Relaxed structures: C2/m Ni3Sn4(100) on C2/c Bi2Se3O10(110)

6 cells of Ni3Sn4(100) on 2 of Bi2Se3O10(110), with [021] along [1-12]; the film is strained by +4.4% and −0.5% in the plane and −1.5% along its normal. The learned potential PET-MAD placed the film on the substrate, for up to three pairs of terminations. DFT then relaxed up to 6 Å on each side of the interface, with the rest of the substrate held and the rest of the film rigid, and the same atoms of each slab alone.

The interface (24 Bi, 36 Ni, 120 O, 36 Se and 48 Sn atoms), relaxed in r2SCAN+rVV10:
264
Lattice="4.9895 8.1587 0 -11.0677 8.1587 0 0 0 44.8" pbc="T T F"
O -1.883 3.969 6.596
O -4.922 12.128 6.596
Se -0.945 5.338 7.018
Se -3.984 13.496 7.018
O 0.618 4.829 7.215
O -2.421 12.988 7.215
O -4.752 4.721 7.874
O -7.791 12.88 7.874
Se -5.075 6.401 8.028
Se 2.954 6.401 8.028
O -9.153 8.04 8.369
O -1.125 8.04 8.369
O -6.527 8.93 8.367
O 1.502 8.93 8.367
Bi -3.015 3.434 8.472
O -3.564 6.995 8.46
Bi -6.054 11.593 8.472
O -6.603 15.153 8.46
O -1.405 5.194 8.756
O -4.445 13.353 8.756
Se -7.992 8.956 9.094
Se 0.036 8.956 9.094
O -8.399 10.561 9.101
O -0.371 10.561 9.101
O -0.912 2.332 9.153
O -3.951 10.491 9.153
O -5.968 6.279 9.514
O 2.061 6.279 9.514
Bi 1.12 4.25 9.669
Bi -1.919 12.408 9.669
Bi -2.169 6.79 10.185
Bi -5.208 14.948 10.185
O -3.29 4.762 10.474
O -6.329 12.921 10.474
Se -1.027 1.764 10.707
O -8.043 8.4 10.655
O -0.014 8.4 10.655
Se -4.066 9.923 10.707
O -3.909 8.288 10.833
O 4.119 8.288 10.833
O -2.549 2.007 11.29
O -0.056 5.457 11.256
O -5.588 10.165 11.29
O -3.095 13.616 11.256
O 0.163 2.527 11.53
O -2.877 10.686 11.53
O -5.617 4.169 11.577
O 2.411 4.169 11.577
Se -4.022 4.433 12.016
Se -7.061 12.592 12.016
Bi -6.23 7.69 12.095
Bi 1.799 7.69 12.095
O -4.122 6.107 12.535
O -7.161 14.266 12.535
Se -0.033 4.947 12.933
O -9.845 8.015 12.941
O -1.816 8.015 12.941
Se -3.072 13.106 12.933
O -1.692 5.171 13.248
O -4.731 13.33 13.248
O -7.426 9.191 13.257
O 0.603 9.191 13.257
O -7.301 6.347 13.564
O 0.728 6.347 13.564
Se -9.084 9.415 13.572
Se -1.056 9.415 13.572
O -4.996 8.256 13.971
O 3.033 8.256 13.971
Bi -2.931 6.66 14.388
Bi -5.97 14.819 14.388
Se -2.031 1.76 14.559
Se -5.07 9.919 14.559
O -0.372 1.884 14.926
O -3.677 4.234 14.901
O -3.411 10.043 14.926
O -6.716 12.392 14.901
O 1.613 3.772 15.136
O -1.426 11.931 15.136
O -9.01 8.916 15.265
O -0.981 8.916 15.265
Se -5.046 4.407 15.811
Se -8.085 12.566 15.811
O -1.118 5.97 15.854
O -4.157 14.129 15.854
O -5.132 6.05 16.01
O 2.897 6.05 16.01
O -5.831 9.608 16.063
O 2.198 9.608 16.063
Bi -6.946 7.642 16.311
Bi 1.083 7.642 16.311
Bi 0.867 1.933 16.8
Bi -2.172 10.092 16.8
O -3.287 8.125 17.049
O 4.742 8.125 17.049
O -0.946 3.525 17.102
O -3.985 11.684 17.102
Se -1.032 5.168 17.301
O -8 11.764 17.258
O 0.029 11.764 17.258
Se -4.071 13.326 17.301
O -8.136 8.818 17.847
O -0.108 8.818 17.847
O -7.691 5.803 17.976
O 0.337 5.803 17.976
O -2.401 5.341 18.211
O -5.706 7.691 18.186
O 2.323 7.691 18.186
O -5.44 13.5 18.211
Se -4.047 7.815 18.553
Se 3.981 7.815 18.553
Bi -3.147 2.915 18.724
Bi -6.186 11.073 18.724
O -1.083 1.319 19.141
O -4.122 9.478 19.141
O 1.223 3.228 19.548
Se -8.062 8.318 19.539
Se -0.033 8.318 19.539
O -1.816 11.387 19.548
O -4.387 4.404 19.863
O -9.72 8.542 19.855
O -1.692 8.542 19.855
O -7.426 12.563 19.863
Se -6.045 4.628 20.179
Se 1.983 4.628 20.179
O -7.301 9.718 20.17
O 0.728 9.718 20.17
O -1.956 3.468 20.577
O -4.996 11.627 20.577
Bi 0.153 1.856 21.019
Bi -2.983 10.02 21.002
Se -2.054 5.168 21.112
Se -5.113 13.318 21.157
O -0.431 5.382 21.544
O -3.63 7.648 21.549
O -3.464 13.527 21.552
O 1.979 4.091 21.839
O 1.837 7.084 21.805
O 4.515 7.653 21.771
O -1.064 12.269 21.832
O -6.274 7.198 21.95
O -9.075 9.268 22.44
O 2.942 9.498 22.51
O -2.874 4.853 22.567
Se -4.894 7.841 22.598
Se 3.084 7.843 22.573
O -5.001 9.504 22.623
O -5.911 13.019 22.608
Bi 1.107 11.01 22.68
Bi -6.87 10.986 22.912
Bi 0.879 5.331 23.389
Bi -7.189 5.389 23.384
O -2.006 9.304 23.497
O -0.403 3.518 23.726
O -3.571 11.899 23.837
O -1.014 6.807 24.03
O -8.959 6.951 23.954
Se -8.981 8.608 23.953
O -4.705 7.211 24.097
O 3.07 7.286 24.12
O 0.589 8.978 24.081
O -0.343 12.017 24.139
O -8.276 12.138 24.272
Se -0.935 8.434 24.371
O -7.567 9.196 24.543
O -2.837 3.003 24.627
O -5.86 11.107 24.848
O -10.293 8.99 24.868
Se -1.218 2.985 25.123
Se -4.259 11.428 25.333
Bi -2.956 5.976 25.687
Se -0.366 11.38 25.733
Bi -6.098 14.804 25.657
O -1.36 8.502 26.006
Se -8.367 11.819 25.969
O -1.363 4.426 26.142
O 1.187 4.398 26.114
O -4.554 12.903 26.189
O -1.767 12.112 26.354
O -4.327 4.448 26.477
O -7.359 13.064 26.641
Ni -0.1 4.324 27.66
Ni -0.389 8.422 27.718
Ni -10.917 8.096 27.796
Ni -5.875 12.538 27.815
Ni -5.584 8.364 27.94
Ni -5.669 4.452 27.951
Sn 0.985 6.47 28.511
Sn 1.095 2.172 28.574
Sn -4.103 6.455 28.551
Sn 0.868 10.435 28.597
Sn -4.484 10.465 28.6
Sn -4.482 14.531 28.667
Sn 3.316 8.396 29.433
Sn -1.777 4.336 29.545
Sn -7.429 8.475 29.531
Sn -2 8.507 29.601
Sn -7.52 12.471 29.677
Sn -2.216 12.514 29.778
Ni 0.887 4.317 30.068
Ni -4.458 4.365 30.163
Ni 0.634 8.413 30.24
Ni -4.868 12.484 30.212
Ni -10.04 8.408 30.346
Ni -4.631 8.419 30.301
Ni -2.82 2.295 30.881
Ni -2.983 6.391 30.905
Ni 2.291 6.38 30.863
Ni -8.588 10.466 30.934
Ni -8.369 6.405 30.988
Ni -3.218 10.482 30.966
Sn -0.227 2.284 31.428
Sn -0.389 6.345 31.435
Sn -6.154 14.549 31.435
Sn -5.729 6.416 31.462
Sn -5.932 10.407 31.459
Sn -0.542 10.455 31.475
Sn -3.297 4.326 32.589
Sn 2.023 4.337 32.597
Sn -3.457 8.406 32.636
Sn 1.886 8.398 32.577
Sn -8.819 8.417 32.652
Sn -3.69 12.493 32.654
Ni -1.783 2.331 33.414
Ni -7.317 6.41 33.414
Ni -1.964 6.41 33.414
Ni 3.388 6.41 33.414
Ni -7.498 10.49 33.414
Ni -2.146 10.49 33.414
Sn -0.291 0.327 34.265
Sn -5.825 4.406 34.265
Sn -0.472 4.406 34.265
Sn -6.006 8.485 34.265
Sn -0.654 8.485 34.265
Sn -6.188 12.565 34.265
Sn -3.472 6.446 35.445
Sn 1.88 6.446 35.445
Sn -9.006 10.525 35.445
Sn -3.654 10.525 35.445
Sn 1.699 10.525 35.445
Sn -3.835 14.605 35.445
Ni -0.663 2.343 35.863
Ni -6.197 6.422 35.863
Ni -0.844 6.422 35.863
Ni -6.378 10.502 35.863
Ni -1.026 10.502 35.863
Ni -6.559 14.581 35.863
Ni -4.523 4.392 36.575
Ni 0.829 4.392 36.575
Ni -10.057 8.472 36.575
Ni -4.705 8.472 36.575
Ni 0.648 8.472 36.575
Ni -4.886 12.551 36.575
Sn -1.884 4.383 37.353
Sn -7.418 8.462 37.353
Sn -2.065 8.462 37.353
Sn 3.287 8.462 37.353
Sn -7.599 12.541 37.353
Sn -2.247 12.541 37.353
Sn 0.463 2.356 38.259
Sn -5.071 6.436 38.259
Sn 0.282 6.436 38.259
Sn -5.252 10.515 38.259
Sn 0.1 10.515 38.259
Sn -5.434 14.594 38.259

The strained slab of C2/m Ni3Sn4(100) alone (36 Ni and 48 Sn atoms), relaxed in r2SCAN+rVV10:
84
Lattice="4.9895 8.1587 0 -11.0677 8.1587 0 0 0 24" pbc="T T F"
Ni -5.294 4.289 6.856
Ni 0.059 4.289 6.856
Ni -10.828 8.369 6.856
Ni -5.475 8.369 6.856
Ni -0.123 8.369 6.856
Ni -5.657 12.448 6.856
Sn -4.097 6.384 7.404
Sn 1.256 6.384 7.404
Sn -9.63 10.464 7.404
Sn -4.278 10.464 7.404
Sn 1.074 10.464 7.404
Sn -4.459 14.543 7.404
Sn -1.819 4.377 8.418
Sn -7.353 8.456 8.418
Sn -2.001 8.456 8.418
Sn 3.352 8.456 8.418
Sn -7.535 12.536 8.418
Sn -2.182 12.536 8.418
Ni -4.448 4.345 9.198
Ni 0.905 4.345 9.198
Ni -9.982 8.424 9.198
Ni -4.629 8.424 9.198
Ni 0.723 8.424 9.198
Ni -4.811 12.504 9.198
Ni -2.805 2.325 9.791
Ni -8.339 6.405 9.791
Ni -2.987 6.405 9.791
Ni 2.366 6.405 9.791
Ni -8.52 10.484 9.791
Ni -3.168 10.484 9.791
Sn -0.195 2.294 10.31
Sn -5.729 6.374 10.31
Sn -0.376 6.374 10.31
Sn -5.91 10.453 10.31
Sn -0.558 10.453 10.31
Sn -6.092 14.532 10.31
Sn -3.238 4.333 11.502
Sn 2.115 4.333 11.502
Sn -8.772 8.412 11.502
Sn -3.419 8.412 11.502
Sn 1.933 8.412 11.502
Sn -3.601 12.491 11.502
Ni -1.738 2.337 12.295
Ni -7.271 6.416 12.295
Ni -1.919 6.416 12.295
Ni 3.433 6.416 12.295
Ni -7.453 10.495 12.295
Ni -2.1 10.495 12.295
Sn -0.246 0.333 13.146
Sn -5.779 4.412 13.146
Sn -0.427 4.412 13.146
Sn -5.961 8.491 13.146
Sn -0.608 8.491 13.146
Sn -6.142 12.571 13.146
Sn -3.427 6.452 14.327
Sn 1.925 6.452 14.327
Sn -8.961 10.531 14.327
Sn -3.608 10.531 14.327
Sn 1.744 10.531 14.327
Sn -3.79 14.611 14.327
Ni -0.617 2.349 14.744
Ni -6.151 6.428 14.744
Ni -0.799 6.428 14.744
Ni -6.333 10.508 14.744
Ni -0.98 10.508 14.744
Ni -6.514 14.587 14.744
Ni -4.478 4.398 15.456
Ni 0.875 4.398 15.456
Ni -10.012 8.477 15.456
Ni -4.659 8.477 15.456
Ni 0.693 8.477 15.456
Ni -4.841 12.557 15.456
Sn -1.838 4.389 16.235
Sn -7.372 8.468 16.235
Sn -2.02 8.468 16.235
Sn 3.333 8.468 16.235
Sn -7.554 12.547 16.235
Sn -2.201 12.547 16.235
Sn 0.508 2.362 17.141
Sn -5.026 6.441 17.141
Sn 0.327 6.442 17.141
Sn -5.207 10.521 17.141
Sn 0.145 10.521 17.141
Sn -5.388 14.6 17.141

The interface (24 Bi, 36 Ni, 120 O, 36 Se and 48 Sn atoms), relaxed in r2SCAN+rVV10:
264
Lattice="4.9895 8.1587 0 -11.0677 8.1587 0 0 0 44.8" pbc="T T F"
O -1.883 3.969 6.56
O -4.922 12.128 6.56
Se -0.945 5.338 6.983
Se -3.984 13.496 6.983
O 0.618 4.829 7.179
O -2.421 12.988 7.179
O -4.752 4.721 7.838
O -7.791 12.88 7.838
Se -5.075 6.401 7.992
Se 2.954 6.401 7.992
O -9.153 8.04 8.333
O -1.125 8.04 8.333
O -6.527 8.93 8.332
O 1.502 8.93 8.332
Bi -3.015 3.434 8.437
O -3.564 6.995 8.425
Bi -6.054 11.593 8.437
O -6.603 15.153 8.425
O -1.405 5.194 8.72
O -4.445 13.353 8.72
O -0.912 2.332 9.117
Se -7.992 8.956 9.058
Se 0.036 8.956 9.058
O -3.951 10.491 9.117
O -8.399 10.561 9.065
O -0.371 10.561 9.065
O -5.968 6.279 9.479
O 2.061 6.279 9.479
Bi 1.12 4.25 9.634
Bi -1.919 12.408 9.634
Bi -2.169 6.79 10.149
Bi -5.208 14.948 10.149
O -3.29 4.762 10.438
O -6.329 12.921 10.438
O -8.043 8.4 10.619
O -0.014 8.4 10.619
Se -1.027 1.764 10.672
Se -4.066 9.923 10.672
O -3.909 8.288 10.798
O 4.119 8.288 10.798
O -0.056 5.457 11.221
O -3.095 13.616 11.221
O -2.549 2.007 11.255
O -5.588 10.165 11.255
O 0.163 2.527 11.495
O -5.617 4.169 11.542
O 2.411 4.169 11.542
O -2.877 10.686 11.495
Se -4.022 4.433 11.98
Se -7.061 12.592 11.98
Bi -6.23 7.69 12.06
Bi 1.799 7.69 12.06
O -4.122 6.107 12.499
O -7.161 14.266 12.499
Se -0.033 4.947 12.897
O -9.845 8.015 12.906
O -1.816 8.015 12.906
Se -3.072 13.106 12.897
O -1.692 5.171 13.213
O -7.426 9.191 13.221
O 0.603 9.191 13.221
O -4.731 13.33 13.213
O -7.301 6.347 13.528
O 0.728 6.347 13.528
Se -9.084 9.415 13.537
Se -1.056 9.415 13.537
O -4.996 8.256 13.935
O 3.033 8.256 13.935
Bi -2.931 6.66 14.353
Bi -5.97 14.819 14.353
Se -2.031 1.76 14.523
Se -5.07 9.919 14.523
O -0.372 1.884 14.89
O -3.677 4.234 14.865
O -3.411 10.043 14.89
O -6.716 12.392 14.865
O 1.613 3.772 15.101
O -1.426 11.931 15.101
O -9.01 8.916 15.229
O -0.981 8.916 15.229
Se -5.046 4.407 15.776
O -1.118 5.97 15.819
Se -8.085 12.566 15.776
O -4.157 14.129 15.819
O -5.132 6.05 15.975
O 2.897 6.05 15.975
O -5.831 9.608 16.027
O 2.198 9.608 16.027
Bi -6.946 7.642 16.276
Bi 1.083 7.642 16.276
Bi 0.867 1.933 16.765
Bi -2.172 10.092 16.765
O -3.287 8.125 17.013
O 4.742 8.125 17.013
O -0.946 3.525 17.066
O -3.985 11.684 17.066
O -8 11.764 17.222
O 0.029 11.764 17.222
Se -1.032 5.168 17.265
Se -4.071 13.326 17.265
O -8.136 8.818 17.812
O -0.108 8.818 17.812
O -7.691 5.803 17.94
O 0.337 5.803 17.94
O -2.401 5.341 18.175
O -5.706 7.691 18.151
O 2.323 7.691 18.151
O -5.44 13.5 18.175
Se -4.047 7.815 18.517
Se 3.981 7.815 18.517
Bi -3.147 2.915 18.688
Bi -6.186 11.073 18.688
O -1.083 1.319 19.105
O -4.122 9.478 19.105
O 1.223 3.228 19.512
Se -8.062 8.318 19.504
Se -0.033 8.318 19.504
O -1.816 11.387 19.512
O -4.387 4.404 19.828
O -9.72 8.542 19.819
O -1.692 8.542 19.819
O -7.426 12.563 19.828
Se -6.045 4.628 20.143
Se 1.983 4.628 20.143
O -7.301 9.718 20.135
O 0.728 9.718 20.135
O -1.956 3.468 20.542
O -4.996 11.627 20.542
Bi 0.083 1.909 20.96
Bi -2.927 9.969 20.999
Se -5.039 13.322 21.011
Se -2.016 5.139 21.165
O -3.423 13.564 21.468
O -0.387 5.264 21.591
O -3.651 7.657 21.567
O 4.395 7.678 21.636
O 1.951 4.021 21.776
O -1.018 12.32 21.838
O 1.74 7.102 21.932
O -6.32 7.215 21.865
Se 3.039 7.897 22.549
O -1.16 9.175 22.505
O 2.874 9.545 22.494
O -5.868 13.029 22.462
O -2.834 4.815 22.615
Se -4.95 7.826 22.583
O -5.015 9.47 22.759
Bi -7.081 10.978 22.805
Bi 1.064 11.016 22.884
O -9.372 9.643 22.965
Bi -7.135 5.402 23.313
Bi 0.978 5.19 23.485
O -3.335 11.646 23.544
O -9.019 7.078 23.808
O -0.363 3.44 23.85
O -0.89 6.866 24.008
O -4.819 7.01 23.999
Se -0.924 8.52 24.002
O -7.947 12.578 23.976
O 3.228 7.405 24.112
Se -8.912 8.665 24.231
O -0.603 11.801 24.357
O -7.345 9.125 24.464
O 0.547 9.105 24.459
O -5.735 11.441 24.622
Bi -6.303 13.776 24.683
O -2.836 3.09 24.8
Se -4.064 11.293 25.028
O -2.127 8.872 25.073
Se -1.214 3.215 25.316
O -9.846 8.926 25.579
O -4.039 12.892 25.736
Bi -2.795 6.409 25.771
O -1.252 4.782 26.019
Se -0.309 11.457 26.014
O 1.48 4.225 26.213
O -4.65 4.925 26.366
Se -8.016 11.553 26.507
O -7.036 13.026 26.589
O -1.833 11.556 26.71
Sn -4.098 9.031 27.922
Sn -4.226 13.161 27.941
Sn -9.468 8.903 27.957
Sn 1.352 8.962 27.985
Sn 1.297 5.06 28.131
Sn -3.989 4.893 28.388
Ni -2.695 7.011 28.53
Ni -2.755 11.136 28.543
Ni -8.258 11.099 28.693
Ni -8.047 7.041 28.831
Ni -2.521 2.898 28.917
Ni 2.672 6.993 28.877
Sn -6.633 9.115 29.429
Sn -1.258 9.071 29.35
Sn -6.79 13.17 29.425
Sn -0.916 0.941 29.458
Sn -1.166 5.045 29.492
Sn -6.536 5.084 29.569
Sn -4.217 7.151 30.643
Sn -4.319 11.11 30.585
Sn 1.319 2.982 30.683
Sn -9.571 7.091 30.771
Sn 1.101 7.136 30.771
Sn 0.921 11.064 30.816
Ni -1.551 7.077 31.061
Ni 3.839 7.056 31.141
Ni -6.978 11.131 31.064
Ni -1.689 11.118 31.072
Ni -1.329 2.974 31.153
Ni -6.868 7.097 31.166
Ni 0.097 5.033 31.939
Ni -5.596 13.169 31.921
Ni 0.277 0.96 31.955
Ni -5.265 5.044 31.975
Ni -5.432 9.139 31.96
Ni -0.187 9.089 32.013
Sn 2.807 5.004 32.401
Sn -2.566 5.065 32.413
Sn -8.069 9.133 32.43
Sn -2.757 9.117 32.42
Sn -2.916 13.152 32.436
Sn 2.654 9.084 32.474
Sn -0.136 2.977 33.614
Sn -5.67 7.056 33.614
Sn -0.318 7.056 33.614
Sn -5.851 11.136 33.614
Sn -0.499 11.136 33.614
Sn -6.033 15.215 33.614
Ni -4.159 5.058 34.399
Ni 1.193 5.058 34.399
Ni -9.693 9.137 34.399
Ni -4.341 9.137 34.399
Ni 1.012 9.137 34.399
Ni -4.522 13.217 34.399
Sn -2.655 3.057 35.185
Sn -8.189 7.136 35.185
Sn -2.837 7.136 35.185
Sn 2.516 7.136 35.185
Sn -8.371 11.215 35.185
Sn -3.018 11.215 35.185
Sn -0.063 1.02 36.544
Sn -5.597 5.099 36.544
Sn -0.245 5.099 36.544
Sn -5.779 9.179 36.544
Sn -0.426 9.179 36.544
Sn -5.96 13.258 36.544
Ni -2.962 5.072 36.799
Ni 2.391 5.072 36.799
Ni -8.496 9.152 36.799
Ni -3.143 9.152 36.799
Ni 2.209 9.152 36.799
Ni -3.325 13.231 36.799
Ni -1.34 3.025 37.413
Ni -6.874 7.105 37.413
Ni -1.521 7.105 37.413
Ni 3.831 7.104 37.413
Ni -7.055 11.184 37.413
Ni -1.703 11.184 37.413
Sn -3.873 3.061 38.214
Sn 1.479 3.061 38.214
Sn -9.407 7.14 38.214
Sn -4.055 7.14 38.214
Sn 1.298 7.14 38.214
Sn -4.236 11.22 38.214

The strained slab of C2/m Ni3Sn4(100) alone (36 Ni and 48 Sn atoms), relaxed in r2SCAN+rVV10:
84
Lattice="4.9895 8.1587 0 -11.0677 8.1587 0 0 0 24" pbc="T T F"
Sn -3.727 4.938 6.92
Sn 1.626 4.937 6.918
Sn -9.261 9.017 6.92
Sn -3.907 9.017 6.918
Sn 1.444 9.017 6.919
Sn -4.089 13.096 6.919
Ni -2.384 2.95 7.751
Ni -7.918 7.03 7.751
Ni -2.565 7.029 7.751
Ni 2.787 7.029 7.752
Ni -8.099 11.109 7.752
Ni -2.747 11.109 7.751
Sn -0.757 0.974 8.369
Sn -6.291 5.054 8.369
Sn -0.937 5.054 8.369
Sn -6.471 9.133 8.369
Sn -1.119 9.133 8.369
Sn -6.653 13.213 8.369
Sn -3.961 3.019 9.632
Sn 1.391 3.019 9.631
Sn -9.495 7.098 9.632
Sn -4.143 7.098 9.631
Sn 1.21 7.099 9.631
Sn -4.324 11.178 9.631
Ni -1.238 3.001 10.045
Ni -6.772 7.08 10.044
Ni -1.419 7.08 10.044
Ni 3.933 7.08 10.045
Ni -6.953 11.16 10.045
Ni -1.601 11.16 10.045
Ni 0.335 0.972 10.883
Ni -5.199 5.051 10.883
Ni 0.153 5.052 10.883
Ni -5.381 9.131 10.883
Ni -0.028 9.131 10.883
Ni -5.562 13.21 10.883
Sn -2.471 5.046 11.343
Sn 2.882 5.046 11.343
Sn -8.005 9.125 11.342
Sn -2.652 9.125 11.343
Sn 2.7 9.125 11.343
Sn -2.834 13.205 11.343
Sn -0.054 2.994 12.531
Sn -5.588 7.073 12.531
Sn -0.236 7.073 12.531
Sn -5.77 11.152 12.531
Sn -0.417 11.152 12.531
Sn -5.951 15.232 12.531
Ni -4.078 5.074 13.316
Ni 1.275 5.074 13.316
Ni -9.611 9.154 13.316
Ni -4.259 9.154 13.316
Ni 1.093 9.154 13.316
Ni -4.441 13.233 13.316
Sn -2.574 3.073 14.102
Sn -8.107 7.153 14.102
Sn -2.755 7.152 14.102
Sn 2.597 7.153 14.102
Sn -8.289 11.232 14.102
Sn -2.937 11.232 14.102
Sn 0.018 1.036 15.461
Sn -5.516 5.116 15.461
Sn -0.163 5.116 15.461
Sn -5.697 9.195 15.461
Sn -0.344 9.195 15.461
Sn -5.878 13.275 15.461
Ni -2.88 5.089 15.716
Ni 2.472 5.089 15.716
Ni -8.414 9.168 15.716
Ni -3.062 9.168 15.716
Ni 2.291 9.168 15.716
Ni -3.243 13.248 15.716
Ni -1.258 3.042 16.33
Ni -6.792 7.121 16.33
Ni -1.44 7.121 16.33
Ni 3.913 7.121 16.33
Ni -6.974 11.201 16.33
Ni -1.621 11.201 16.33
Sn -3.792 3.077 17.131
Sn 1.561 3.077 17.131
Sn -9.326 7.157 17.131
Sn -3.973 7.157 17.131
Sn 1.379 7.157 17.131
Sn -4.155 11.236 17.131
